Relaxed crystal structures

Tl2CdSe4 (I-4), relaxed in r2SCAN+rVV10:
{"group": "I-4", "cell": {"a": 5.881, "c": 11.854}, "sites": [["Cd", "2a", 0, 0, 0], ["Tl", "2b", 0, 0, 0.5], ["Tl", "2c", 0, 0.5, 0.25], ["Se", "8g", 0.2795, 0.2181, 0.1383]]}

Rb2TeSe4 (Cmcm), relaxed in r2SCAN+rVV10:
{"group": "Cmcm", "cell": {"a": 8.592, "b": 11.299, "c": 9.158}, "sites": [["Rb", "4c", 0, 0.7805, 0.25], ["Rb", "4c", 0, 0.4362, 0.25], ["Te", "4c", 0, 0.1089, 0.25], ["Se", "16h", 0.2347, 0.102, 0.0329]]}

Rb2TeSe4 (C2/m), relaxed in r2SCAN+rVV10:
{"group": "C2/m", "cell": {"a": 11.396, "b": 8.557, "c": 5.281, "beta": 120.03}, "sites": [["Rb", "4i", 0.3235, 0, -0.0193], ["Te", "2a", 0, 0, 0], ["Se", "8j", 0.0848, 0.2374, 0.4315]]}
